Relaxed crystal structures

ZnVO3 (C2/c), relaxed in r2SCAN+U:
{"group": "C2/c", "cell": {"a": 9.788, "b": 8.61, "c": 5.163, "beta": 97.43}, "sites": [["Zn", "8f", 0.1984, 0.0951, 0.3074], ["V", "4e", 0, 0.4028, 0.25], ["V", "4e", 0, 0.7772, 0.25], ["O", "8f", 0.1011, 0.256, 0.1014], ["O", "8f", 0.1015, 0.4165, 0.6102], ["O", "8f", 0.1309, 0.1016, 0.647]]}

VO2 (C2/m), relaxed in HSE06:
{"group": "C2/m", "cell": {"a": 12.077, "b": 3.648, "c": 6.425, "beta": 106.88}, "sites": [["V", "4i", 0.1014, 0, 0.1826], ["V", "4i", 0.1943, 0, 0.7674], ["O", "4i", 0.058, 0, 0.8721], ["O", "4i", 0.1359, 0, 0.5051], ["O", "4i", 0.2641, 0, 0.1538], ["O", "4i", 0.365, 0, 0.7946]]}
